Relaxed crystal structures

BP (P63/mmc), relaxed in r2SCAN+rVV10:
{"group": "P6_3/mmc", "cell": {"a": 3.2, "c": 7.927}, "sites": [["B", "2c", "1/3", "2/3", 0.25], ["P", "2d", "1/3", "2/3", 0.75]]}

Na6BP(PO4)2 (Imm2), relaxed in r2SCAN+rVV10:
{"group": "Imm2", "cell": {"a": 6.593, "b": 54.798, "c": 5.455}, "sites": [["P", "4c", 0.2496, 0, 0.54], ["B", "4c", 0.2492, 0, 0.2011], ["P", "2a", 0, 0, 0.0396], ["P", "2b", 0, 0.5, 0.5391], ["B", "2a", 0, 0, 0.7043], ["B", "2b", 0, 0.5, 0.2029], ["P", "4d", 0, 0.0692, -0.023], ["O", "8e", 0.1932, 0.0563, 0.8835], ["O", "4d", 0, 0.0962, 0.8875], ["O", "4d", 0, 0.0691, 0.261], ["Na", "4d", 0, 0.4269, 0.4737], ["Na", "8e", 0.2434, 0.1234, -0.0232], ["P", "4d", 0, 0.3917, -0.0186], ["O", "8e", 0.3084, 0.1216, 0.3853], ["O", "4d", 0, 0.4185, 0.89], ["O", "4d", 0, 0.3912, 0.2634], ["Na", "4d", 0, 0.1044, 0.4727], ["Na", "8e", 0.2493, 0.0559, 0.4823], ["P", "4d", 0, 0.1765, -0.0162], ["O", "8e", 0.192, 0.1633, 0.8874], ["O", "4d", 0, 0.2033, 0.8949], ["O", "4d", 0, 0.1757, 0.2662], ["Na", "4d", 0, 0.3187, 0.4777], ["Na", "8e", 0.2427, 0.2312, -0.0198], ["P", "4d", 0, 0.2841, -0.0153], ["O", "8e", 0.308, 0.2291, 0.3885], ["O", "4d", 0, 0.3109, 0.8952], ["O", "4d", 0, 0.2834, 0.2671], ["Na", "4d", 0, 0.211, 0.4772], ["Na", "8e", 0.2574, 0.1613, 0.4792]]}

Li6BP(PO4)2 (Imm2), relaxed in r2SCAN+rVV10:
{"group": "Imm2", "cell": {"a": 6.241, "b": 46.571, "c": 5.326}, "sites": [["P", "4c", 0.2496, 0, 0.3661], ["B", "4c", 0.2495, 0, 1.0308], ["P", "2a", 0, 0, 0.8661], ["P", "2b", 0, 0.5, 0.366], ["B", "2a", 0, 0, 0.5323], ["B", "2b", 0, 0.5, 1.0308], ["P", "4d", 0, 0.0778, -0.1387], ["O", "4d", 0, 0.0684, 0.1391], ["O", "4d", 0, 0.1112, 0.8577], ["O", "8e", 0.2054, 0.0679, 0.7244], ["Li", "4d", 0, 0.43, 0.3585], ["Li", "8e", 0.2314, 0.0683, 0.3674], ["P", "4d", 0, 0.3869, 0.712], ["O", "4d", 0, 0.3769, 0.4357], ["O", "4d", 0, 0.4203, 0.718], ["O", "8e", 0.2962, 0.1238, 0.3481], ["Li", "4d", 0, 0.1251, 0.1901], ["Li", "8e", 0.2533, 0.1254, 0.7145], ["P", "4d", 0, 0.179, 0.8595], ["O", "4d", 0, 0.1706, 0.1438], ["O", "4d", 0, 0.2121, 0.8482], ["O", "8e", 0.2033, 0.1674, 0.7295], ["Li", "4d", 0, 0.3303, 0.3848], ["Li", "8e", 0.2499, 0.166, 0.3671], ["P", "4d", 0, 0.2842, 0.707], ["O", "4d", 0, 0.2774, 0.4243], ["O", "4d", 0, 0.3173, 0.7344], ["O", "8e", 0.2956, 0.228, 0.3342], ["Li", "4d", 0, 0.2178, 0.2185], ["Li", "8e", 0.2537, 0.2309, 0.7179]]}

Li3PO4 (Cmcm), no spin, relaxed in r2SCAN+rVV10:
{"group": "Cmcm", "cell": {"a": 7.258, "b": 7.097, "c": 6.094}, "sites": [["Li", "4c", 0, 0.1852, 0.25], ["Li", "8e", 0.3185, 0, 0], ["P", "4c", 0, 0.8248, 0.25], ["O", "8f", 0, 0.2997, 0.5426], ["O", "8g", 0.1699, 0.9559, 0.25]]}

Li24B3As3(PO4)8 (P321), relaxed in r2SCAN+rVV10:
{"group": "P321", "cell": {"a": 5.974, "c": 24.704}, "sites": [["B", "3e", 0.3333, 0, 0], ["As", "3e", 0.6664, 0, 0], ["P", "2d", "1/3", "2/3", 0.1586], ["O", "2d", "1/3", "2/3", 0.2216], ["O", "6g", 0.1931, 0.8099, 0.1394], ["Li", "6g", 0.8327, 0.165, 0.1425], ["P", "2d", "1/3", "2/3", 0.7651], ["O", "2d", "1/3", "2/3", 0.8276], ["O", "6g", 0.8072, 0.1927, 0.2556], ["Li", "6g", 0.1759, 0.8242, 0.2582], ["P", "2d", "1/3", "2/3", 0.3608], ["O", "2d", "1/3", "2/3", 0.4231], ["O", "6g", 0.1929, 0.8072, 0.3399], ["Li", "6g", 0.8255, 0.1745, 0.3376], ["P", "2d", "1/3", "2/3", 0.5629], ["O", "2d", "1/3", "2/3", 0.6252], ["O", "6g", 0.8071, 0.1929, 0.4581], ["Li", "6g", 0.1748, 0.8252, 0.4604]]}

KLi11B2P2(PO4)4 (Imm2), relaxed in r2SCAN+rVV10:
{"group": "Imm2", "cell": {"a": 6.314, "b": 50.485, "c": 5.337}, "sites": [["P", "4c", 0.2493, 0, 0.077], ["B", "4c", 0.2499, 0, 0.7409], ["P", "2a", 0, 0, 0.5772], ["P", "2b", 0, 0.5, 0.076], ["B", "2a", 0, 0, 0.2424], ["B", "2b", 0, 0.5, 0.7397], ["P", "4d", 0, 0.0909, 0.8667], ["O", "4d", 0, 0.08, 0.1388], ["O", "4d", 0, 0.1217, 0.8863], ["O", "8e", 0.1974, 0.0826, 0.7198], ["K", "4d", 0, 0.4399, 0.4134], ["Li", "8e", 0.221, 0.0888, 0.3777], ["P", "4d", 0, 0.3752, 0.7366], ["O", "4d", 0, 0.3646, 0.4671], ["O", "4d", 0, 0.4057, 0.7487], ["O", "8e", 0.2952, 0.1341, 0.3739], ["Li", "4d", 0, 0.1376, 0.2052], ["Li", "8e", 0.2573, 0.1347, 0.7444], ["P", "4d", 0, 0.1849, 0.8861], ["O", "4d", 0, 0.1773, 0.171], ["O", "4d", 0, 0.2155, 0.8753], ["O", "8e", 0.2011, 0.1741, 0.7579], ["Li", "4d", 0, 0.3238, 0.4141], ["Li", "8e", 0.2502, 0.1731, 0.3971], ["P", "4d", 0, 0.2814, 0.7361], ["O", "4d", 0, 0.2751, 0.4535], ["O", "4d", 0, 0.3119, 0.7649], ["O", "8e", 0.2972, 0.2298, 0.3623], ["Li", "4d", 0, 0.2208, 0.247], ["Li", "8e", 0.2544, 0.2324, 0.7477]]}

CsLi11B2P2(PO4)4 (Imm2), relaxed in r2SCAN+rVV10:
{"group": "Imm2", "cell": {"a": 6.298, "b": 54.89, "c": 5.336}, "sites": [["P", "4c", 0.2497, 0, 0.077], ["B", "4c", 0.2499, 0, 0.7413], ["P", "2a", 0, 0, 0.5771], ["P", "2b", 0, 0.5, 0.0766], ["B", "2a", 0, 0, 0.2418], ["B", "2b", 0, 0.5, 0.7409], ["P", "4d", 0, 0.1035, 0.8655], ["O", "4d", 0, 0.0936, 0.1384], ["O", "4d", 0, 0.1318, 0.882], ["O", "8e", 0.1984, 0.0957, 0.7195], ["Cs", "4d", 0, 0.4343, 0.43], ["Li", "8e", 0.2222, 0.1022, 0.3772], ["P", "4d", 0, 0.3654, 0.73], ["O", "4d", 0, 0.3553, 0.4623], ["O", "4d", 0, 0.3935, 0.7395], ["O", "8e", 0.2948, 0.143, 0.369], ["Li", "4d", 0, 0.1464, 0.2004], ["Li", "8e", 0.2575, 0.1437, 0.7401], ["P", "4d", 0, 0.19, 0.8799], ["O", "4d", 0, 0.183, 0.1647], ["O", "4d", 0, 0.2181, 0.8694], ["O", "8e", 0.2015, 0.1801, 0.7514], ["Li", "4d", 0, 0.3179, 0.4083], ["Li", "8e", 0.2503, 0.1791, 0.3909], ["P", "4d", 0, 0.2789, 0.73], ["O", "4d", 0, 0.2732, 0.4471], ["O", "4d", 0, 0.3069, 0.7593], ["O", "8e", 0.2969, 0.2315, 0.356], ["Li", "4d", 0, 0.2232, 0.2398], ["Li", "8e", 0.254, 0.2338, 0.7413]]}

Li6BP(PO4)2 (P21), relaxed in r2SCAN+rVV10:
{"group": "P2_1", "cell": {"a": 6.179, "b": 5.006, "c": 23.719, "beta": 91.47}, "sites": [["B", "2a", 0.3802, 0.9592, 0.03], ["B", "2a", 0.8775, 0.9736, 0.0023], ["P", "2a", 0.3859, 0.3273, 0.0128], ["P", "2a", 0.8596, 0.3331, 0.0159], ["P", "2a", 0.1972, 0.0018, 0.1377], ["O", "2a", 0.3869, 0.8996, 0.0975], ["O", "2a", 0.9837, 0.889, 0.1161], ["O", "2a", 0.2472, 0.8895, 0.1972], ["O", "2a", 0.203, 0.3084, 0.1394], ["Li", "2a", 0.7049, 1.0091, 0.1369], ["Li", "2a", 0.4824, 1.001, 0.247], ["Li", "2a", 0.9794, 0.9934, 0.2444], ["P", "2a", 0.7171, 0.5026, 0.215], ["O", "2a", 0.5173, 0.3978, 0.2463], ["O", "2a", 0.9287, 0.3933, 0.2432], ["O", "2a", 0.6998, 0.403, 0.1534], ["O", "2a", 0.7219, 0.8113, 0.2161], ["Li", "2a", 0.2227, 0.4942, 0.2123], ["Li", "2a", 0.4469, 0.5052, 0.1081], ["Li", "2a", 0.9494, 0.5087, 0.1103], ["P", "2a", 0.236, 0.0003, 0.3543], ["O", "2a", 0.4402, 0.8961, 0.3249], ["O", "2a", 1.0291, 0.8939, 0.3235], ["O", "2a", 0.2403, 0.8992, 0.416], ["O", "2a", 0.2343, 0.3096, 0.3531], ["Li", "2a", 0.7374, 0.9946, 0.357], ["Li", "2a", 0.4962, 0.9951, 0.4621], ["Li", "2a", 0.9959, 0.9957, 0.4621], ["P", "2a", 0.7433, 0.4994, 0.4298], ["O", "2a", 0.5401, 0.3937, 0.4596], ["O", "2a", 0.9517, 0.3935, 0.4598], ["O", "2a", 0.7377, 0.3995, 0.3681], ["O", "2a", 0.7434, 0.8088, 0.4312], ["Li", "2a", 0.2418, 0.4944, 0.4268], ["Li", "2a", 0.4815, 0.4993, 0.3233], ["Li", "2a", 0.9819, 0.4952, 0.3217]]}

Li6BP(PO4)2 (Pm), relaxed in r2SCAN+rVV10:
{"group": "Pm", "cell": {"a": 5.36, "b": 6.21, "c": 23.34, "beta": 94.6}, "sites": [["P", "2c", 0.634, 0.2501, 0], ["B", "2c", 0.9687, 0.2504, -0.0005], ["P", "1a", 0.13, 0, -0.0098], ["P", "1b", 0.1368, 0.5, 0.0111], ["B", "1a", 0.4654, 0, -0.0033], ["B", "1b", 0.4673, 0.5, 0.0032], ["P", "1a", 0.2004, 0, 0.1545], ["O", "1a", 0.9182, 0, 0.1353], ["O", "1a", 0.225, 0, 0.2214], ["O", "2c", 0.3311, 0.2059, 0.1349], ["Li", "1b", 0.1954, 0.5, 0.1398], ["Li", "2c", 0.6872, 0.2309, 0.1356], ["P", "1b", 0.8701, 0.5, 0.2259], ["O", "1b", 0.1523, 0.5, 0.2462], ["O", "1b", 0.8441, 0.5, 0.1592], ["O", "2c", 0.742, 0.2958, 0.2476], ["Li", "1a", 0.9043, 0, 0.2497], ["Li", "2c", 0.3796, 0.2522, 0.2506], ["P", "1a", 0.2641, 0, 0.3567], ["O", "1a", 0.9827, 0, 0.3358], ["O", "1a", 0.288, 0, 0.4232], ["O", "2c", 0.3934, 0.2049, 0.3356], ["Li", "1b", 0.231, 0.5, 0.3341], ["Li", "2c", 0.7562, 0.2472, 0.3335], ["P", "1b", 0.9358, 0.5, 0.4333], ["O", "1b", 0.2164, 0.5, 0.4547], ["O", "1b", 0.9129, 0.5, 0.3668], ["O", "2c", 0.8061, 0.2956, 0.4545], ["Li", "1a", 0.9681, 0, 0.4552], ["Li", "2c", 0.4436, 0.2527, 0.4566], ["P", "1b", 0.061, 0.5, 0.8417], ["O", "1b", 0.343, 0.5, 0.8611], ["O", "1b", 0.0369, 0.5, 0.7748], ["O", "2c", 0.9302, 0.2939, 0.8612], ["Li", "1a", 0.0678, 0, 0.8571], ["Li", "2c", 0.5739, 0.269, 0.8601], ["P", "1a", 0.392, 0, 0.77], ["O", "1a", 0.1102, 0, 0.7495], ["O", "1a", 0.4171, 0, 0.8367], ["O", "2c", 0.5207, 0.2043, 0.7486], ["Li", "1b", 0.3575, 0.5, 0.7464], ["Li", "2c", 0.8831, 0.2471, 0.7455], ["P", "1b", -0.0004, 0.5, 0.6394], ["O", "1b", 0.2807, 0.5, 0.6606], ["O", "1b", 0.9769, 0.5, 0.573], ["O", "2c", 0.8699, 0.2951, 0.6604], ["Li", "1a", 0.0321, 0, 0.6616], ["Li", "2c", 0.5074, 0.2534, 0.6625], ["P", "1a", 0.3291, 0, 0.563], ["O", "1a", 0.0485, 0, 0.5415], ["O", "1a", 0.3515, 0, 0.6295], ["O", "2c", 0.4588, 0.2044, 0.5418], ["Li", "1b", 0.2961, 0.5, 0.5407], ["Li", "2c", 0.8219, 0.247, 0.5397]]}
